Relaxed crystal structures

TlBeF3 (Pnma), relaxed in PBE:
{"group": "Pnma", "cell": {"a": 4.738, "b": 5.963, "c": 12.249}, "sites": [["Tl", "4c", 0.236, 0.25, 0.0973], ["Be", "4c", 0.3086, 0.25, 0.8252], ["F", "4c", 0.1319, 0.25, 0.7144], ["F", "8d", 0.2455, 0.5366, 0.3927]]}

LuBO3 (Pnma), relaxed in PBE:
{"group": "Pnma", "cell": {"a": 5.524, "b": 4.992, "c": 7.673}, "sites": [["Lu", "4c", 0.7627, 0.25, 0.4106], ["B", "4c", 0.9273, 0.25, 0.7688], ["O", "4c", 0.9138, 0.25, 0.9458], ["O", "8d", 0.9194, 0.4879, 0.6769]]}

Lu(OH)F2 (Pnma), relaxed in PBE:
{"group": "Pnma", "cell": {"a": 5.819, "b": 6.983, "c": 5.326}, "sites": [["Lu", "4c", 0.3592, 0.25, 0.0229], ["H", "4c", 0.3951, 0.25, 0.5461], ["O", "4c", 0.5274, 0.25, 0.6576], ["F", "8d", 0.1647, 0.0727, 0.3459]]}

TlBOF2 (Pnma), relaxed in PBE:
{"group": "Pnma", "cell": {"a": 4.513, "b": 5.755, "c": 12.04}, "sites": [["Tl", "4c", 0.2385, 0.25, 0.1057], ["B", "4c", 0.3338, 0.25, 0.8059], ["O", "4c", 0.1489, 0.25, 0.7106], ["F", "8d", 0.2367, 0.5487, 0.3798]]}

LiPbF3 (Imma), relaxed in PBE:
{"group": "Imma", "cell": {"a": 5.582, "b": 8.039, "c": 5.703}, "sites": [["Li", "4a", 0, 0, 0], ["Pb", "4e", 0, 0.25, 0.4867], ["F", "4e", 0, 0.25, 0.9248], ["F", "8g", 0.25, 0.0453, 0.25]]}

HfF4 (Pnma), relaxed in PBE:
{"group": "Pnma", "cell": {"a": 7.924, "b": 6.098, "c": 5.387}, "sites": [["Hf", "4c", 0.1931, 0.25, 0.361], ["F", "4c", 0.4627, 0.25, 0.3275], ["F", "4c", 0.026, 0.25, 0.6239], ["F", "8d", 0.2737, -0.0134, 0.5822]]}

HfF4 (Cmcm), relaxed in PBE:
{"group": "Cmcm", "cell": {"a": 6.463, "b": 5.179, "c": 6.988}, "sites": [["Hf", "4c", 0, 0.0861, 0.25], ["F", "8f", 0, 0.2191, 0.5309], ["F", "8g", 0.2089, 0.4184, 0.25]]}
